Relaxed structures from a DFT study of the aqueous cleavage of the Si-C bond of Si(OH)3-CH2Cl (a cluster model of a low-k film, as made or after a plasma) by OH⁻; 3 further explicit waters

They can include metastable forms and fragments. Learned potentials proposed many of the starting structures.

The reactants' complex (1 C, 1 Cl, 12 H, 7 O and 1 Si atoms, charge -1, singlet), relaxed in B3LYP-D4 in a continuum of water:
22
pbc="F F F"
O -2.192 -0.739 0.075
Si -0.726 -0.238 -0.517
O -1.156 0.589 -1.886
O 0.156 0.6 0.511
C 0.156 -1.826 -1.05
Cl 1.75 -1.481 -1.884
O 0.786 2.301 -2.823
O 1.938 2.27 -0.364
O -2.035 -1.616 2.681
O 0.153 -0.043 3.027
H -2.184 -1.102 0.994
H -0.474 1.192 -2.271
H 1.27 1.596 0.002
H -0.435 -2.413 -1.766
H 0.398 -2.468 -0.192
H 1.307 2.329 -1.977
H 1.364 1.853 -3.46
H 2.794 1.817 -0.348
H -1.23 -1.083 2.915
H -1.757 -2.541 2.752
H -0.054 0.759 3.529
H 0.171 0.245 2.052

The products' complex (1 C, 1 Cl, 12 H, 7 O and 1 Si atoms, charge -1, singlet), relaxed in B3LYP-D4 in a continuum of water:
22
pbc="F F F"
O 1.573 -0.894 0.834
Si 1.415 -0.675 -0.797
O 0.562 0.592 -1.212
O 2.928 -0.588 -1.484
C -2.066 -0.67 0.973
Cl -2.155 -2.315 0.219
O 0.819 -2.124 -1.363
O -1.613 0.291 -2.677
O -0.209 2.436 0.431
O 1.142 1.275 2.459
H 1.443 -0.114 1.428
H -1.838 -0.649 -2.638
H 3.554 -1.287 -1.245
H -1.085 -0.575 1.45
H -2.875 -0.602 1.708
H -2.188 0.067 0.175
H -0.779 0.376 -2.121
H -0.041 -2.38 -0.993
H 0.183 3.269 0.13
H 0.103 1.732 -0.235
H 0.609 1.79 1.795
H 0.517 1.045 3.162

An intermediate (1 C, 1 Cl, 12 H, 7 O and 1 Si atoms, charge -1, singlet), relaxed in B3LYP-D4 in a continuum of water:
22
pbc="F F F"
O -1.194 0.465 -1.277
Si 0.483 0.481 -0.913
O 1.617 0.339 -2.177
O 0.999 0.537 0.718
C 0.632 2.429 -1.152
Cl -0.45 3.405 -0.017
O -0.553 -0.715 2.621
O 0.399 -1.285 -0.708
O 0.334 -3.025 1.316
O -2.751 -0.461 0.853
H -1.564 1.333 -1.493
H 1.883 -0.576 -2.348
H 1.213 1.428 1.029
H 1.647 2.803 -0.959
H 0.342 2.753 -2.161
H 0.005 -0.187 1.999
H -0.103 -1.713 -1.416
H -0.296 -1.633 2.383
H 1.246 -3.272 1.532
H 0.41 -2.38 0.557
H -2.239 -0.158 0.069
H -2.06 -0.569 1.544
